Relaxed surfaces of Ti4Cu2O (Fd-3m)

Miller indices refer to the conventional cell with roughly a = 11.4 Å. A slab's termination, or an adsorbate's site, needn't be the most stable one. Unless it was free, the lattice is the bulk crystal's, which may come from another functional.

A (111) slab with Ti8O6 beyond the crystal's formula (Cu32O22Ti72, net moment 35.8 μB), relaxed in r2SCAN:
126
Lattice="8.0541 0 0 0 13.9501 0 0 0 28.6188" pbc="T T F"
Ti 6.041 8.183 7.546
Ti 0.535 9.602 7.534
Ti 3.492 9.602 7.534
Ti 6.041 5.167 7.606
Ti 2.014 12.03 7.633
O 4.049 11.576 7.741
O 8.032 11.576 7.741
O 0.035 4.83 7.792
O 3.992 4.83 7.792
O 2.014 8.164 7.759
O 6.041 0.807 7.865
Ti 6.041 11.054 8.15
Ti 2.014 4.264 8.161
Ti 0.536 6.726 8.197
Ti 3.491 6.726 8.197
Ti 4.624 13.526 8.205
Ti 7.458 13.526 8.205
Cu 0.75 1.913 9.48
Cu 3.278 1.913 9.48
Cu 2.014 13.716 9.458
Ti 6.041 1.777 9.649
Cu 6.041 6.645 9.62
Cu 4.751 8.893 9.638
Cu 7.33 8.893 9.638
Ti 4.541 4.319 9.76
Ti 7.54 4.319 9.76
Ti 2.014 8.809 9.806
Ti 0.54 11.304 9.824
Ti 3.487 11.304 9.824
Cu 2.014 5.84 10.237
Cu 6.041 12.736 10.26
Ti 2.014 3.464 10.93
Ti 0.019 0.033 10.958
Ti 4.008 0.033 10.958
O 6.041 3.476 10.998
Ti 0.002 6.987 11.037
Ti 4.025 6.987 11.037
Ti 6.041 10.44 11.078
O 2.014 10.484 11.069
Cu 2.014 1.16 11.877
Cu 6.041 8.122 11.881
Ti 4.574 2.625 12.255
Ti 7.507 2.625 12.255
Ti 6.041 5.185 12.267
Ti 0.538 9.617 12.31
Ti 3.489 9.617 12.31
Ti 2.014 12.185 12.304
Cu 6.041 0.4 12.37
Cu 0.667 5.001 12.378
Cu 3.36 5.001 12.378
Cu 2.014 7.381 12.418
Cu 4.672 12.038 12.401
Cu 7.409 12.038 12.401
Ti 0.534 0.323 13.93
Ti 3.493 0.323 13.93
Ti 2.014 2.867 13.919
Ti 4.563 7.271 13.926
Ti 7.518 7.271 13.926
Ti 6.041 9.848 13.927
O 0 2.325 14.309
O 4.027 2.325 14.309
Ti 2.014 5.788 14.307
O 6.041 5.795 14.294
O 0 9.3 14.309
O 4.027 9.3 14.309
O 2.014 12.805 14.324
Ti 6.041 12.812 14.312
Ti 6.041 1.783 14.699
Ti 4.561 4.327 14.689
Ti 7.521 4.327 14.689
Ti 2.014 8.752 14.691
Ti 0.536 11.329 14.693
Ti 3.491 11.329 14.693
Cu 2.014 4.25 16.249
Cu 0.645 6.562 16.218
Cu 3.382 6.562 16.218
Cu 6.041 11.219 16.201
Cu 4.694 13.6 16.24
Cu 7.387 13.6 16.24
Ti 6.041 6.416 16.315
Ti 4.565 8.983 16.308
Ti 7.516 8.983 16.308
Ti 0.547 2.025 16.364
Ti 3.48 2.025 16.364
Ti 2.014 13.415 16.352
Cu 6.041 3.49 16.741
Cu 2.014 10.478 16.738
O 6.041 8.116 17.55
Ti 2.014 8.16 17.541
O 2.014 1.174 17.62
Ti 4.029 11.613 17.581
Ti 8.052 11.613 17.581
Ti 6.041 1.186 17.689
Ti 4.046 4.617 17.661
Ti 8.035 4.617 17.661
Cu 2.014 5.865 18.358
Cu 6.041 12.761 18.382
Ti 4.567 7.296 18.794
Ti 7.514 7.296 18.794
Ti 6.041 9.791 18.813
Ti 0.514 0.331 18.859
Ti 3.513 0.331 18.859
Ti 2.014 2.873 18.97
Cu 0.724 9.708 18.981
Cu 3.303 9.708 18.981
Cu 2.014 11.955 18.999
Cu 4.777 2.737 19.139
Cu 7.305 2.737 19.139
Cu 6.041 4.884 19.161
Ti 0.597 5.074 20.414
Ti 3.43 5.074 20.414
Ti 4.563 11.874 20.422
Ti 7.518 11.874 20.422
Ti 6.041 0.386 20.458
Ti 2.014 7.546 20.469
O 2.014 3.843 20.754
O 4.062 13.77 20.827
O 8.019 13.77 20.827
O 0.022 7.024 20.878
O 4.005 7.024 20.878
O 6.041 10.436 20.86
Ti 6.041 6.57 20.986
Ti 2.014 13.433 21.013
Ti 4.562 8.998 21.085
Ti 7.519 8.998 21.085
Ti 2.014 10.418 21.073

A (111) slab with Ti10O5 beyond the crystal's formula (Cu34O22Ti78, net moment 31.1 μB), relaxed in r2SCAN:
134
Lattice="8.0541 0 0 0 13.9501 0 0 0 31.6814" pbc="T T F"
Cu 4.659 7.278 7.437
Ti 7.483 2.657 9.044
Ti 6.016 5.204 8.984
Ti 3.502 9.579 8.985
Ti 2.028 12.138 9.047
Ti 2.017 1.133 9.058
Ti 4.591 2.636 9.054
Ti 6.131 8.185 9.143
Ti 0.562 9.629 9.055
O 6.043 1.158 9.226
O 8.021 4.661 9.228
O 0.012 11.629 9.239
O 4.039 11.595 9.218
O 4.034 4.609 9.295
O 1.997 8.159 9.282
Ti 3.452 6.64 9.64
Ti 0.56 6.65 9.637
Ti 6.05 11.124 9.638
Ti 4.611 13.604 9.632
Ti 7.483 13.618 9.633
Ti 2.004 4.146 9.658
Cu 0.721 1.911 11.115
Cu 3.301 1.9 11.127
Cu 6.04 6.636 11.14
Cu 4.746 8.889 11.143
Cu 2.021 13.615 11.128
Cu 7.357 8.902 11.186
Ti 6.038 1.787 11.307
Ti 4.575 4.332 11.31
Ti 7.487 4.339 11.292
Ti 2.021 8.777 11.305
Ti 0.55 11.315 11.312
Ti 3.485 11.297 11.289
Cu 1.996 5.817 11.729
Cu 6.046 12.79 11.719
Ti 0.011 0.006 12.538
Ti 4.025 -0.001 12.54
Ti 2.009 3.488 12.523
Ti 4.023 6.973 12.532
O 6.038 3.482 12.557
Ti 8.047 6.974 12.552
O 2.017 10.467 12.561
Ti 6.037 10.466 12.555
Cu 2.017 1.17 13.389
Cu 6.033 8.137 13.393
Ti 4.563 2.631 13.819
Ti 7.517 2.633 13.815
Ti 6.039 5.191 13.82
Ti 0.535 9.612 13.822
Ti 3.492 9.61 13.82
Ti 2.016 12.172 13.816
Cu 6.043 0.398 13.925
Cu 0.659 5.025 13.925
Cu 3.365 5.027 13.923
Cu 2.014 7.376 13.926
Cu 4.685 12.011 13.93
Cu 7.397 12.014 13.929
Ti 0.536 0.311 15.455
Ti 3.493 0.31 15.457
Ti 2.012 2.87 15.457
Ti 4.563 7.283 15.457
Ti 7.518 7.282 15.459
Ti 6.04 9.846 15.458
O 0 2.325 15.841
O 4.027 2.325 15.841
Ti 2.015 5.81 15.838
O 6.04 5.81 15.842
O 0 9.3 15.841
O 4.027 9.3 15.841
O 2.014 12.79 15.84
Ti 6.039 12.791 15.844
Ti 6.042 1.78 16.224
Ti 4.562 4.34 16.224
Ti 7.518 4.339 16.226
Ti 2.014 8.754 16.223
Ti 0.536 11.318 16.222
Ti 3.491 11.317 16.225
Cu 2.011 4.252 17.757
Cu 0.658 6.586 17.752
Cu 3.369 6.589 17.752
Cu 6.04 11.224 17.755
Cu 4.689 13.573 17.758
Cu 7.395 13.575 17.756
Ti 0.537 2.017 17.866
Ti 3.491 2.019 17.862
Ti 6.038 6.428 17.865
Ti 4.562 8.99 17.861
Ti 7.519 8.989 17.859
Ti 2.015 13.409 17.861
Cu 6.037 3.48 18.292
Cu 2.021 10.463 18.289
O 2.016 1.168 19.124
Ti 8.043 4.644 19.143
Ti 4.03 4.651 19.142
Ti 2.017 8.134 19.127
O 6.038 8.133 19.121
Ti 0.007 11.626 19.13
Ti 4.031 11.628 19.149
Ti 6.045 1.162 19.158
Cu 2.008 5.811 19.962
Cu 6.058 12.783 19.953
Ti 0.567 0.311 20.389
Ti 3.479 0.318 20.371
Ti 2.016 2.863 20.375
Ti 4.569 7.303 20.392
Ti 7.504 7.285 20.369
Ti 6.034 9.823 20.376
Cu 0.697 9.698 20.495
Cu 3.308 9.712 20.539
Cu 2.014 11.964 20.541
Cu 4.754 2.75 20.554
Cu 7.333 2.739 20.566
Cu 6.033 4.986 20.553
Ti 6.051 0.504 22.023
Ti 0.571 4.982 22.049
Ti 3.443 4.996 22.049
Ti 2.004 7.477 22.043
Ti 7.494 11.95 22.045
Ti 4.602 11.96 22.041
O 4.02 0.041 22.386
O 8.042 6.972 22.443
O 6.057 10.441 22.399
O 2.011 3.492 22.455
O 4.016 7.005 22.464
Ti 1.923 10.415 22.538
O 0.033 13.939 22.453
Ti 0.571 1.993 22.637
Ti 3.463 2.014 22.627
Ti 6.037 3.517 22.623
Ti 6.026 6.462 22.634
Ti 7.492 8.972 22.626
Ti 4.552 9.021 22.696
Ti 2.038 13.397 22.698
Cu 3.396 11.322 24.244

A (111) slab with Ti10O6 beyond the crystal's formula (Cu32O22Ti74, net moment 32.7 μB), relaxed in r2SCAN:
128
Lattice="8.0541 0 0 0 13.9501 0 0 0 28.6188" pbc="T T F"
Ti 4.557 2.614 7.534
Ti 7.515 2.629 7.535
Ti 1.918 12.217 7.535
Ti 1.991 1.16 7.552
Ti 6.063 5.049 7.644
Ti 3.282 9.686 7.627
O 6.013 1.169 7.72
O 0.043 4.646 7.73
O 4.022 4.604 7.728
O 2.174 7.971 7.747
O 3.985 11.678 7.707
O 7.972 11.814 7.77
Ti 2.015 4.104 8.134
Ti 4.537 13.629 8.123
Ti 3.463 6.537 8.228
Ti 0.684 6.632 8.17
Ti 6.042 11.205 8.15
Ti 7.44 13.689 8.178
Cu 6.065 6.736 9.448
Cu 4.817 8.866 9.43
Cu 7.343 8.881 9.512
Cu 0.714 1.91 9.638
Cu 3.293 1.905 9.625
Cu 1.991 13.62 9.633
Ti 0.515 11.295 9.728
Ti 6.028 1.817 9.789
Ti 4.575 4.33 9.822
Ti 7.542 4.343 9.816
Ti 2.014 8.72 9.786
Ti 3.46 11.311 9.777
Cu 2.029 5.788 10.242
Cu 6.01 12.806 10.216
Ti 6.031 10.438 10.942
Ti 4.01 0.009 11.037
Ti 8.037 0.008 11.039
Ti 4.081 6.984 10.987
Ti 8.032 6.98 10.97
O 2.009 10.445 11.02
Ti 2.016 3.472 11.061
O 6.051 3.504 11.057
Cu 2.002 1.152 11.874
Cu 6.049 8.147 11.868
Ti 4.563 2.639 12.302
Ti 7.519 2.638 12.301
Ti 6.05 5.204 12.299
Ti 0.536 9.607 12.272
Ti 3.498 9.607 12.274
Ti 2.004 12.158 12.277
Cu 6.027 0.402 12.41
Cu 0.659 5.055 12.402
Cu 3.382 5.051 12.405
Cu 2.021 7.379 12.375
Cu 4.691 11.986 12.383
Cu 7.379 11.977 12.377
Ti 0.528 0.298 13.927
Ti 3.486 0.3 13.928
Ti 2.014 2.873 13.927
Ti 4.564 7.29 13.93
Ti 7.526 7.294 13.925
Ti 6.04 9.842 13.925
O 0 2.325 14.309
O 4.027 2.325 14.309
Ti 2.017 5.831 14.313
O 6.046 5.826 14.32
O 0 9.3 14.309
O 4.027 9.3 14.309
O 2.008 12.774 14.298
Ti 6.037 12.769 14.306
Ti 6.04 1.777 14.691
Ti 4.568 4.35 14.691
Ti 7.526 4.352 14.692
Ti 2.014 8.758 14.694
Ti 0.528 11.306 14.694
Ti 3.49 11.31 14.689
Cu 2.027 4.248 16.209
Cu 0.676 6.623 16.242
Cu 3.363 6.614 16.236
Cu 6.033 11.221 16.243
Cu 4.672 13.55 16.214
Cu 7.395 13.545 16.217
Ti 0.535 2.012 16.318
Ti 3.491 2.011 16.317
Ti 6.05 6.442 16.342
Ti 4.556 8.993 16.345
Ti 7.518 8.993 16.347
Ti 2.004 13.396 16.32
Cu 6.052 3.498 16.745
Cu 2.005 10.453 16.751
O 2.003 1.146 17.562
Ti 6.038 1.178 17.558
Ti 0.017 4.642 17.58
Ti 4.044 4.641 17.582
O 6.046 8.155 17.599
Ti 0.022 11.62 17.649
Ti 3.973 11.616 17.632
Ti 2.023 8.162 17.677
Cu 2.044 5.794 18.402
Cu 6.025 12.813 18.377
Ti 0.512 0.307 18.803
Ti 3.479 0.32 18.797
Ti 2.026 2.833 18.83
Ti 4.594 7.29 18.842
Ti 6.04 9.88 18.833
Ti 7.539 7.305 18.891
Cu 4.761 2.745 18.994
Cu 7.34 2.74 18.981
Cu 6.063 4.98 18.985
Cu 0.711 9.719 19.106
Cu 3.237 9.734 19.189
Cu 1.989 11.864 19.17
Ti 0.614 4.912 20.441
Ti 7.37 11.968 20.449
Ti 4.591 12.063 20.39
Ti 6.039 0.546 20.485
Ti 3.517 4.971 20.496
Ti 2.012 7.395 20.469
O 0.082 6.786 20.849
O 4.032 0.046 20.891
O 8.011 0.004 20.889
O 2.041 3.481 20.899
O 4.069 6.922 20.912
O 5.88 10.629 20.872
Ti 4.772 8.914 20.992
Ti 1.991 13.551 20.975
Ti 0.539 2.021 21.083
Ti 3.497 2.036 21.085
Ti 6.063 3.49 21.067
Ti 6.136 6.383 21.084

A (111) slab with Ti10O6 beyond the crystal's formula (Cu32O22Ti74, net moment 40.6 μB), relaxed in r2SCAN:
128
Lattice="8.0541 0 0 0 13.9501 0 0 0 28.6188" pbc="T T F"
Ti 0 2.305 7.521
Ti 0 5.26 7.487
Ti 2.588 0.742 7.552
Ti 5.466 0.742 7.552
Ti 1.34 7.732 7.583
Ti 6.715 7.732 7.583
O 4.027 2.278 7.723
O 2.015 5.769 7.703
O 6.04 5.769 7.703
O 0 9.357 7.736
O 1.881 12.817 7.808
O 6.173 12.817 7.808
Ti 2.574 3.759 8.125
Ti 5.48 3.759 8.125
Ti 4.027 6.22 8.17
Ti 1.414 10.879 8.187
Ti 6.641 10.879 8.187
Ti 0 13.371 8.21
Cu 2.791 8.611 9.431
Cu 5.264 8.611 9.431
Cu 4.027 10.789 9.516
Cu 1.299 1.565 9.602
Cu 6.755 1.565 9.602
Cu 0 3.803 9.595
Ti 4.027 1.672 9.794
Ti 1.465 6.126 9.783
Ti 6.589 6.126 9.783
Ti 0 8.719 9.808
Ti 2.569 13.073 9.79
Ti 5.485 13.073 9.79
Cu 4.027 4.642 10.194
Cu 0 11.617 10.248
Ti 4.027 7.011 10.949
Ti 0 0.009 11.043
Ti 2.012 3.481 11.016
Ti 6.042 3.481 11.016
O 0 6.991 11.031
Ti 2.054 10.452 10.977
Ti 6 10.452 10.977
O 4.027 13.944 11.052
Cu 0 2.332 11.874
Cu 4.027 9.281 11.869
Ti 2.55 0.858 12.291
Ti 5.504 0.858 12.291
Ti 0 5.276 12.287
Ti 1.483 7.822 12.287
Ti 6.572 7.822 12.287
Ti 4.027 12.245 12.292
Cu 4.027 3.095 12.405
Cu 2.687 5.447 12.385
Cu 5.367 5.447 12.385
Cu 0 10.055 12.376
Cu 1.367 12.392 12.393
Cu 6.687 12.392 12.393
Ti 0 0.619 13.928
Ti 1.478 3.184 13.931
Ti 6.577 3.184 13.931
Ti 4.027 7.591 13.931
Ti 2.549 10.151 13.918
Ti 5.506 10.151 13.918
O 2.014 1.163 14.309
O 6.041 1.163 14.309
O 0 4.658 14.307
Ti 4.027 4.661 14.314
O 2.014 8.138 14.309
O 6.041 8.138 14.309
Ti 0 11.614 14.305
O 4.027 11.617 14.311
Ti 4.027 1.706 14.691
Ti 1.478 6.124 14.701
Ti 6.576 6.124 14.701
Ti 0 8.684 14.688
Ti 2.55 13.091 14.688
Ti 5.505 13.091 14.688
Cu 2.66 3.883 16.226
Cu 5.395 3.883 16.226
Cu 4.027 6.22 16.243
Cu 1.34 10.828 16.234
Cu 6.714 10.828 16.234
Cu 0 13.18 16.214
Ti 1.477 1.467 16.328
Ti 6.577 1.467 16.328
Ti 0 4.03 16.327
Ti 2.544 8.453 16.332
Ti 5.51 8.453 16.332
Ti 4.027 10.999 16.332
Cu 4.027 13.943 16.745
Cu 0 6.994 16.75
O 0 2.331 17.566
Ti 4.027 2.316 17.576
Ti 1.973 5.824 17.642
Ti 6.081 5.824 17.642
O 4.027 9.284 17.588
Ti 2.015 12.794 17.603
Ti 6.039 12.794 17.603
Ti 0 9.264 17.67
Cu 4.027 4.658 18.371
Cu 0 11.633 18.425
Ti 0 0.653 18.825
Ti 1.458 3.202 18.829
Ti 6.596 3.202 18.829
Ti 4.027 7.556 18.811
Ti 2.562 10.149 18.836
Ti 5.492 10.149 18.836
Cu 2.728 0.76 19.017
Cu 5.326 0.76 19.017
Cu 4.027 12.472 19.024
Cu 0 5.487 19.102
Cu 1.236 7.664 19.187
Cu 6.818 7.664 19.187
Ti 4.027 2.905 20.408
Ti 2.613 5.396 20.431
Ti 5.441 5.396 20.431
Ti 0 10.055 20.449
Ti 1.453 12.516 20.494
Ti 6.601 12.516 20.494
O 2.146 3.458 20.811
O 5.908 3.458 20.811
O 0 0.047 20.895
O 4.027 6.918 20.883
O 2.013 10.506 20.916
O 6.042 10.506 20.916
Ti 2.688 8.543 21.035
Ti 5.367 8.543 21.035
Ti 4.027 0.021 21.098
Ti 1.439 1.583 21.067
Ti 6.615 1.583 21.067
Ti 4.027 11.015 21.132

A (111) slab with Ti14O4 beyond the crystal's formula (Cu32O20Ti78, net moment 38 μB), relaxed in r2SCAN:
130
Lattice="8.0541 0 0 0 13.9501 0 0 0 28.6188" pbc="T T F"
Ti 2.042 1.137 7.539
Ti 4.556 2.591 7.514
Ti 7.465 2.584 7.523
Ti 6.008 5.139 7.519
Ti 6.07 8.226 7.504
Ti 3.489 9.641 7.512
Ti 0.563 9.656 7.515
Ti 2.019 12.167 7.519
O 6.015 1.13 7.698
O 4.043 4.606 7.714
O 2.029 8.186 7.723
O 0.005 11.638 7.705
O 4.027 11.628 7.706
Ti 2.044 4.075 8.13
Ti 0.522 6.744 8.123
Ti 3.512 6.684 8.12
Ti 6.047 11.125 8.107
Ti 4.602 13.599 8.118
Ti 7.481 13.61 8.117
Cu 0.711 1.92 9.591
Cu 3.295 1.883 9.615
Cu 6.059 6.648 9.552
Cu 4.764 8.889 9.589
Cu 7.332 8.907 9.597
Cu 2.009 13.614 9.616
Ti 6.021 1.772 9.782
Ti 4.559 4.317 9.782
Ti 7.512 4.344 9.76
Ti 2.02 8.78 9.784
Ti 0.55 11.316 9.781
Ti 3.483 11.307 9.78
Cu 2 5.813 10.112
Cu 6.042 12.782 10.202
Ti 0.002 0.013 11.017
Ti 2.027 3.495 10.991
O 6.034 3.481 11.014
Ti 0.01 6.995 10.989
Ti 4.03 6.966 10.967
O 2.016 10.466 11.034
Ti 6.038 10.453 11.027
Ti 4.02 13.945 11.027
Cu 2.012 1.174 11.864
Cu 6.038 8.125 11.858
Ti 4.562 2.635 12.291
Ti 7.514 2.632 12.279
Ti 6.037 5.196 12.273
Ti 0.537 9.608 12.288
Ti 3.495 9.607 12.288
Ti 2.014 12.17 12.294
Cu 6.041 0.397 12.403
Cu 0.659 5.036 12.377
Cu 3.367 5.039 12.389
Cu 2.023 7.373 12.385
Cu 4.688 12.004 12.407
Cu 7.396 12.01 12.398
Ti 0.537 0.312 13.934
Ti 3.49 0.31 13.93
Ti 2.012 2.873 13.923
Ti 4.563 7.283 13.92
Ti 7.52 7.281 13.921
Ti 6.041 9.843 13.928
O 0 2.325 14.309
O 4.027 2.325 14.309
Ti 2.009 5.813 14.301
O 6.041 5.809 14.301
O 0 9.3 14.309
O 4.027 9.3 14.309
O 2.013 12.791 14.318
Ti 6.045 12.787 14.318
Ti 6.042 1.777 14.696
Ti 4.564 4.34 14.688
Ti 7.517 4.338 14.684
Ti 2.014 8.758 14.691
Ti 0.534 11.319 14.698
Ti 3.491 11.317 14.699
Cu 2.013 4.253 16.216
Cu 0.659 6.591 16.221
Cu 3.366 6.596 16.212
Cu 6.031 11.227 16.233
Cu 4.687 13.561 16.23
Cu 7.395 13.564 16.242
Ti 0.54 2.018 16.34
Ti 3.492 2.015 16.328
Ti 6.04 6.431 16.325
Ti 4.559 8.993 16.331
Ti 7.517 8.992 16.33
Ti 2.018 13.404 16.346
Cu 6.042 3.476 16.755
Cu 2.016 10.475 16.761
O 2.021 1.169 17.605
Ti 6.027 1.155 17.628
Ti 8.052 4.638 17.602
Ti 4.034 4.655 17.592
Ti 2.016 8.147 17.592
O 6.038 8.134 17.585
Ti 8.044 11.605 17.63
Ti 4.024 11.635 17.652
Cu 2.012 5.818 18.417
Cu 6.054 12.787 18.507
Ti 3.496 0.333 18.837
Ti 2.034 2.878 18.836
Ti 4.571 7.293 18.838
Ti 7.504 7.285 18.838
Ti 6.034 9.821 18.835
Ti 0.542 0.306 18.859
Cu 7.343 2.73 19.027
Cu 4.759 2.767 19.004
Cu 6.045 4.986 19.003
Cu 0.722 9.693 19.021
Cu 3.29 9.711 19.03
Cu 1.995 11.952 19.067
Ti 6.01 0.575 20.489
Ti 0.573 4.99 20.502
Ti 3.452 5.001 20.501
Ti 2.008 7.475 20.512
Ti 4.542 11.916 20.499
Ti 7.532 11.856 20.496
O 4.011 0.044 20.905
O 2.039 3.52 20.921
O 4.027 6.972 20.913
O 8.049 6.962 20.914
O 6.025 10.414 20.895
Ti 0.589 2.066 21.096
Ti 3.498 2.059 21.105
Ti 6.012 3.513 21.08
Ti 6.035 6.433 21.1
Ti 7.491 8.945 21.104
Ti 4.565 8.959 21.107
Ti 1.984 10.374 21.115
Ti 2.046 13.461 21.1

A (111) slab with Ti6O4 beyond the crystal's formula (Cu36O22Ti78, net moment 28.9 μB), relaxed in r2SCAN:
136
Lattice="8.0541 0 0 0 13.9501 0 0 0 31.6814" pbc="T T F"
Cu 8.009 0.914 7.406
Cu 1.198 3.073 7.425
Ti 2.528 0.884 8.937
Ti 5.506 0.855 8.976
Ti 0.023 5.24 8.969
Ti 1.46 7.801 9.048
Ti 6.609 7.79 9.037
Ti 4.028 9.25 9.034
Ti 4.017 12.307 9.052
O 4.043 2.299 9.244
O 6.064 5.797 9.218
Ti 7.977 2.353 9.281
O 2.01 5.833 9.268
O -0.001 9.268 9.26
O 2.039 12.813 9.259
O 5.999 12.79 9.275
Ti 2.578 3.808 9.614
Ti 5.478 3.811 9.635
Ti 4.039 6.308 9.638
Ti 8.049 13.317 9.588
Ti 1.451 10.781 9.656
Ti 6.592 10.776 9.662
Cu 5.319 8.545 11.11
Cu 2.742 8.559 11.118
Cu 4.025 10.782 11.097
Cu 1.325 1.564 11.173
Cu 6.704 1.55 11.22
Cu 8.046 3.879 11.212
Ti 4.022 1.681 11.278
Ti 1.467 6.136 11.303
Ti 6.598 6.132 11.286
Ti 0.003 8.666 11.315
Ti 2.563 13.114 11.296
Ti 5.487 13.105 11.308
Cu 4.035 4.665 11.719
Cu 8.05 11.623 11.706
Ti 2.026 3.495 12.534
Ti 4.023 6.99 12.535
Ti 2.014 10.465 12.516
Ti 6.036 10.458 12.517
Ti 0.005 13.937 12.539
Ti 6.025 3.492 12.559
O 0.003 6.982 12.561
O 4.024 13.942 12.559
Cu 0.002 2.325 13.387
Cu 4.025 9.309 13.392
Ti 2.548 0.848 13.819
Ti 5.503 0.848 13.823
Ti 0.002 5.274 13.822
Ti 1.479 7.833 13.819
Ti 6.577 7.834 13.817
Ti 4.026 12.239 13.818
Cu 4.02 3.082 13.933
Cu 2.678 5.437 13.927
Cu 5.377 5.446 13.925
Cu 8.053 10.068 13.921
Cu 1.355 12.398 13.927
Cu 6.698 12.398 13.924
Ti 0 0.616 15.455
Ti 1.479 3.18 15.455
Ti 6.577 3.18 15.456
Ti 4.028 7.595 15.459
Ti 2.548 10.152 15.457
Ti 5.504 10.152 15.458
O 2.014 1.163 15.841
O 6.041 1.163 15.841
O 0.001 4.651 15.84
Ti 4.03 4.652 15.841
O 2.014 8.138 15.841
O 6.041 8.138 15.841
O 4.026 11.624 15.842
Ti 8.052 11.623 15.841
Ti 4.027 1.709 16.227
Ti 1.479 6.123 16.224
Ti 6.577 6.123 16.223
Ti 0 8.68 16.222
Ti 2.548 13.095 16.226
Ti 5.504 13.095 16.225
Cu 0.008 13.194 17.748
Cu 2.672 3.877 17.754
Cu 5.383 3.877 17.757
Cu 4.028 6.207 17.76
Cu 1.349 10.838 17.754
Cu 6.704 10.829 17.756
Ti 1.479 1.477 17.862
Ti 6.578 1.477 17.858
Ti 0.001 4.036 17.864
Ti 2.548 8.442 17.862
Ti 5.504 8.441 17.865
Ti 4.025 11.001 17.86
Cu 4.025 0 18.294
Cu 0.002 6.966 18.289
O 0.003 2.333 19.123
Ti 4.022 2.339 19.143
Ti 0.004 9.285 19.147
O 4.024 9.293 19.121
Ti 2.001 12.78 19.147
Ti 6.056 12.783 19.122
Ti 2.014 5.81 19.166
Ti 6.045 5.817 19.165
Cu 4.031 4.652 19.975
Cu 8.046 11.61 19.963
Ti 0.005 0.644 20.403
Ti 1.464 3.161 20.385
Ti 6.594 3.17 20.374
Ti 4.024 7.609 20.366
Ti 2.56 10.14 20.378
Ti 5.484 10.144 20.395
Cu 2.703 0.761 20.508
Cu 5.377 0.775 20.462
Cu 4.035 12.397 20.47
Cu 0.002 5.493 20.584
Cu 1.285 7.716 20.564
Cu 6.762 7.73 20.571
Ti 2.576 5.494 22.026
Ti 5.489 5.499 22.019
Ti 8.043 9.967 22.043
Ti 6.603 12.464 22.047
Ti 4.032 2.959 22.093
Ti 1.449 12.467 22.068
O 8.038 0.026 22.437
O 1.988 3.462 22.422
O 6.082 3.485 22.406
O 4.028 7.007 22.422
O 2.017 10.442 22.413
Ti 4.104 13.922 22.401
O 6.017 10.479 22.464
Ti 0.01 3.968 22.63
Ti 8.053 7.025 22.648
Ti 2.567 8.474 22.634
Ti 5.472 8.485 22.645
Ti 1.499 1.441 22.744
Ti 6.575 1.47 22.706
Ti 4.004 11.035 22.712
Cu 4.072 1.411 24.276
Cu 2.829 13.203 24.256
